Relaxed surfaces of CdMg3Li8Si4Te16 (P-4)

Miller indices refer to the conventional cell with roughly a = 9.1 Å, c = 11.9 Å. A slab's termination, or an adsorbate's site, needn't be the most stable one. Unless it was free, the lattice is the bulk crystal's, which may come from another functional.

A (111) slab (2 Cd, 16 Li, 6 Mg, 8 Si and 32 Te atoms), relaxed in r2SCAN with the first 24 atoms held:
64
Lattice="12.8809 0 0 6.4405 13.5655 0 0 0 24.9055" pbc="T T F"
Li 6.44 2.196 10.618
Li 12.881 2.196 10.618
Li 9.661 8.961 10.608
Li 16.101 8.997 10.628
Te 4.914 6.907 11.132
Te 1.723 0.15 11.16
Te 8.168 0.145 11.151
Te 11.396 6.926 11.15
Li 3.213 4.806 12.042
Li 9.668 4.819 12.017
Li 6.426 11.62 12.034
Li 12.895 11.613 12.047
Te 4.998 2.742 12.875
Te 11.432 2.736 12.867
Te 14.658 9.523 12.883
Te 8.225 9.564 12.858
Mg 9.661 0.662 13.449
Mg 3.22 0.672 13.455
Cd 6.44 7.45 13.452
Mg 12.881 7.45 13.452
Te 7.967 5.213 14.273
Te 14.365 5.239 14.278
Te 11.158 12.033 14.278
Te 17.594 12.023 14.28
Te 11.588 5.869 7.149
Te 5.132 5.869 7.154
Te 8.369 12.653 7.152
Te 14.805 12.688 7.152
Mg 3.606 3.943 8.317
Mg 10.042 3.966 8.315
Mg 6.825 10.748 8.315
Cd 13.293 10.741 8.371
Te 4.814 1.489 8.543
Te 11.25 1.507 8.535
Te 14.506 8.242 8.528
Te 8.017 8.281 8.543
Si 6.464 6.412 9.153
Si 12.914 6.406 9.154
Si 9.684 13.2 9.16
Si 16.134 13.212 9.16
Te 7.873 4.414 9.932
Te 14.319 4.403 9.933
Te 17.536 11.204 9.927
Te 11.073 11.203 9.977
Si 6.412 3.315 14.885
Si 12.845 3.308 14.88
Si 9.634 10.122 14.884
Si 16.064 10.112 14.897
Te 1.374 1.264 15.497
Te 7.823 1.275 15.499
Te 11.038 8.066 15.487
Te 4.581 8.084 15.559
Li 3.54 5.622 15.923
Li 9.985 5.608 15.971
Li 6.705 12.373 16.017
Li 13.154 12.413 15.996
Li 6.97 8.681 16.487
Li 3.378 2.235 16.895
Li 9.861 2.157 16.907
Li 13.083 8.944 16.896
Te 11.777 3.929 17.065
Te 5.336 3.963 17.054
Te 8.54 10.693 17.057
Te 14.973 10.742 17.065

A (111) slab (2 Cd, 16 Li, 6 Mg, 8 Si and 32 Te atoms), relaxed in r2SCAN with the first 20 atoms held:
64
Lattice="12.8809 0 0 6.4405 13.5655 0 0 0 25.7294" pbc="T T F"
Li 3.22 5.903 11.432
Li 6.44 12.704 11.442
Li 12.881 12.704 11.442
Li 9.661 5.939 11.452
Te 11.355 3.85 11.956
Te 4.956 3.868 11.974
Te 8.168 10.653 11.975
Te 14.604 10.658 11.984
Li 3.227 1.761 12.84
Li 9.653 1.748 12.866
Li 6.455 8.555 12.871
Li 12.867 8.562 12.858
Te 8.217 6.465 13.707
Te 14.665 6.507 13.682
Te 11.432 13.244 13.691
Te 17.879 13.25 13.699
Mg 6.44 4.392 14.276
Cd 12.881 4.392 14.276
Mg 9.661 11.17 14.273
Mg 16.101 11.18 14.279
Te 5.254 2.846 7.937
Te 11.606 2.84 7.872
Te 8.48 9.63 7.944
Te 14.839 9.631 7.889
Li 4.14 5.154 8.822
Li 7.421 11.944 8.916
Mg 10.065 1.02 9.131
Mg 13.285 7.819 9.138
Cd 6.945 7.718 9.206
Mg 3.794 0.996 9.294
Te 8.111 5.201 9.274
Te 11.272 12.019 9.275
Te 17.605 12.063 9.35
Te 14.36 5.283 9.362
Si 12.83 3.33 9.966
Si 6.546 3.384 10.04
Si 16.066 10.129 9.98
Si 9.759 10.164 10.053
Te 1.428 1.295 10.588
Te 4.632 8.095 10.647
Te 7.881 1.338 10.694
Te 11.109 8.132 10.707
Te 7.93 2.15 14.986
Te 1.547 2.152 15.018
Te 11.157 8.938 15.001
Te 4.74 8.975 15.025
Si 12.927 0.206 15.711
Si 16.146 7.007 15.709
Si 6.374 0.276 15.763
Si 9.592 7.074 15.777
Te 14.258 11.778 16.248
Te 11.024 5.012 16.291
Te 4.712 5.069 16.347
Te 7.943 11.845 16.358
Li 3.563 2.607 16.807
Li 6.771 9.389 16.803
Li 9.812 2.641 16.851
Li 13.023 9.427 16.891
Li 13.088 5.873 17.719
Te 5.22 0.754 17.822
Te 11.734 0.937 17.78
Te 8.43 7.545 17.833
Te 14.958 7.714 17.787
Li 16.221 12.738 17.764

A (101) slab (2 Cd, 16 Li, 6 Mg, 8 Si and 32 Te atoms), relaxed in r2SCAN with the first 24 atoms held:
64
Lattice="9.1082 0 0 0 15.0167 0 0 0 28.6759" pbc="T T F"
Li 2.272 2.975 11.695
Si 6.825 2.968 11.714
Li 0 6.714 11.702
Mg 4.554 6.73 11.714
Li 2.292 10.497 11.718
Si 6.836 10.486 11.723
Li 0 14.238 11.714
Mg 4.554 14.234 11.711
Te 6.767 2.823 14.232
Te 6.797 10.367 14.244
Te 0.182 6.643 14.432
Te 0.201 14.113 14.438
Te 2.341 2.602 14.522
Te 4.347 6.567 14.49
Te 4.36 14.064 14.488
Te 2.311 10.131 14.553
Si 2.283 0.212 15.327
Li 6.836 0.195 15.34
Cd 0 3.968 15.335
Li 4.554 3.984 15.347
Si 2.272 7.731 15.334
Li 6.816 7.729 15.346
Mg 0 11.481 15.338
Li 4.554 11.476 15.335
Te 4.336 4.863 6.98
Te 4.332 12.378 6.995
Te 0.204 4.892 7.065
Te 2.367 8.249 7.117
Te 0.212 12.43 7.056
Te 2.321 0.771 7.162
Li 4.288 2.402 8.097
Si 2.336 5.889 8.05
Li 4.271 9.925 8.127
Si 2.338 13.417 8.062
Li 6.753 5.432 8.217
Li 6.756 12.907 8.223
Mg 0.572 2.511 8.312
Cd 0.592 10 8.288
Te 2.251 5.652 10.592
Te 2.246 13.169 10.601
Te 4.784 1.84 10.744
Te 4.787 9.357 10.766
Te 8.894 1.798 10.852
Te 8.906 9.309 10.879
Te 6.87 5.374 10.988
Te 6.879 12.887 10.981
Te 2.258 0.14 17.875
Te 2.256 7.645 17.881
Te 8.919 3.798 18.143
Te 4.764 3.908 18.076
Te 6.987 7.305 18.09
Te 8.913 11.295 18.099
Te 4.758 11.418 18.069
Te 6.987 14.805 18.082
Mg 4.744 1.223 18.401
Mg 4.74 8.735 18.406
Li 2.266 4.976 18.589
Li 2.255 12.48 18.593
Li 9.026 1.25 18.992
Li 9.03 8.768 19.006
Si 6.866 4.959 19.186
Si 6.871 12.454 19.176
Te 6.917 4.899 21.533
Te 6.913 12.402 21.523

A (110) slab (2 Cd, 16 Li, 6 Mg, 8 Si and 32 Te atoms), relaxed in r2SCAN with the first 40 atoms held:
64
Lattice="11.9391 0 0 0 12.8809 0 0 0 30.4741" pbc="T T F"
Te 1.579 1.784 11.944
Te 4.426 4.717 11.866
Te 1.554 8.217 11.902
Te 4.418 11.154 11.86
Te 7.521 1.443 12.145
Te 7.513 7.889 12.141
Te 10.385 4.956 12.194
Te 10.36 11.355 12.202
Mg 5.975 3.22 13.638
Li 11.919 3.22 13.638
Si 8.948 6.448 13.637
Li 2.997 6.455 13.63
Li 0.02 9.661 13.638
Mg 5.964 9.661 13.638
Li 2.997 12.867 13.645
Si 8.948 12.873 13.638
Te 10.385 1.484 15.081
Te 7.521 4.998 15.131
Te 10.36 7.967 15.074
Te 7.513 11.432 15.135
Te 1.579 4.656 15.332
Te 4.426 1.723 15.409
Te 4.418 8.168 15.415
Te 1.554 11.104 15.373
Li 8.942 3.213 16.844
Mg 0 0 16.858
Li 5.97 0 16.858
Si 2.991 3.22 16.85
Cd 0 6.44 16.858
Li 5.97 6.44 16.858
Si 2.991 9.661 16.866
Li 8.942 9.668 16.872
Te 1.554 1.777 18.342
Te 4.418 4.713 18.301
Te 4.426 11.158 18.307
Te 1.579 8.225 18.384
Te 7.513 1.449 18.581
Te 10.36 4.914 18.642
Te 7.521 7.883 18.585
Te 10.385 11.396 18.635
Li 3.133 12.787 8.228
Te 1.522 4.388 8.798
Te 4.539 8.325 8.769
Te 1.484 10.783 8.82
Te 4.67 1.942 8.887
Si 3.066 3.189 10.328
Si 3.133 9.518 10.322
Li 5.824 0.092 10.49
Li 5.733 6.639 10.468
Mg 0.559 6.014 10.711
Cd 0.561 12.4 10.805
Li 10.058 2.301 11.603
Li 1.953 5.587 19.097
Mg 6.494 3.611 19.841
Mg 6.37 9.995 19.761
Li 11.461 2.788 19.914
Li 11.745 9.518 19.938
Si 9.02 0.077 20.186
Si 9.001 6.494 20.17
Te 10.66 7.694 21.6
Te 7.369 11.652 21.644
Te 7.546 5.216 21.723
Te 10.422 1.237 21.776
Li 9.246 9.856 22.227

A (112) slab (3 Cd, 24 Li, 9 Mg, 12 Si and 48 Te atoms), relaxed in r2SCAN with the first 32 atoms held:
96
Lattice="12.8809 0 0 0 17.5631 0 0 0 25.638" pbc="T T F"
Te 4.914 11.744 11.568
Te 11.396 11.755 11.591
Si 3.221 0.708 11.749
Mg 9.661 5.085 11.746
Li 9.668 9.482 11.731
Li 9.661 13.856 11.735
Te 4.664 16.2 11.71
Si 9.66 0.697 11.76
Te 4.717 2.74 11.822
Te 11.154 2.73 11.82
Mg 3.22 5.093 11.754
Li 3.213 9.461 11.751
Li 3.22 13.884 11.765
Te 11.097 16.186 11.757
Te 4.998 7.239 11.873
Te 11.432 7.236 11.865
Te 1.727 0.614 13.782
Te 8.164 0.615 13.792
Li 0 2.727 13.939
Li 6.44 2.727 13.939
Te 1.443 5.049 13.903
Te 7.889 5.04 13.9
Si 6.448 7.113 13.935
Si 12.873 7.114 13.934
Mg 0 11.509 13.939
Cd 6.44 11.509 13.939
Li 6.426 15.913 13.943
Te 1.484 9.149 14.007
Te 7.967 9.127 13.994
Li 0.014 15.902 13.953
Te 1.777 13.654 14.07
Te 8.225 13.701 14.06
Te 11.544 16.508 6.844
Te 5.166 16.538 6.952
Te 4.818 3.422 7.183
Te 11.269 3.424 7.196
Te 4.723 7.484 7.185
Te 11.147 7.479 7.175
Te 5.209 11.972 7.386
Te 11.65 11.975 7.404
Li 3.562 0.885 7.697
Li 10.003 0.888 7.68
Li 3.674 14.426 7.654
Li 10.089 14.399 7.659
Si 3.72 5.386 7.946
Si 10.153 5.382 7.949
Mg 3.609 9.9 8.074
Mg 10.042 9.901 8.062
Cd 12.613 16.252 9.309
Te 1.724 5.373 9.384
Te 8.154 5.36 9.381
Mg 6.253 16.26 9.354
Li 6.391 7.503 9.48
Li 12.823 7.497 9.469
Li 0.011 2.927 9.582
Li 6.437 2.898 9.562
Te 1.399 9.763 9.616
Te 7.839 9.777 9.62
Si 0.045 11.935 9.569
Si 6.461 11.933 9.563
Te 1.516 13.948 9.625
Te 7.932 13.95 9.636
Te 1.742 0.802 9.722
Te 8.193 0.778 9.718
Te 4.883 7.088 15.914
Te 11.292 7.072 15.897
Mg 3.218 0.215 16.09
Mg 9.668 0.212 16.09
Li 3.186 4.919 16.136
Li 9.655 4.863 16.136
Te 11.125 11.437 16.093
Te 4.751 15.53 16.139
Te 11.2 15.529 16.142
Te 4.691 11.442 16.153
Si 3.205 13.492 16.183
Si 9.648 13.495 16.172
Te 11.319 2.537 16.258
Te 4.857 2.561 16.256
Li 3.049 9.231 16.345
Li 9.47 9.229 16.381
Si 0.428 2.462 17.675
Si 6.847 2.468 17.664
Mg 6.853 7.009 17.817
Cd 0.445 7.111 17.758
Li 0.548 11.098 18.011
Li 7.025 11.064 18.028
Li 0.237 15.406 17.991
Li 6.683 15.395 17.97
Te 1.48 0.374 18.341
Te 7.905 0.385 18.33
Te 2.027 13.449 18.346
Te 8.475 13.444 18.337
Te 1.501 4.455 18.494
Te 7.947 4.453 18.495
Te 8.405 8.839 18.795
Te 2.033 8.922 18.817
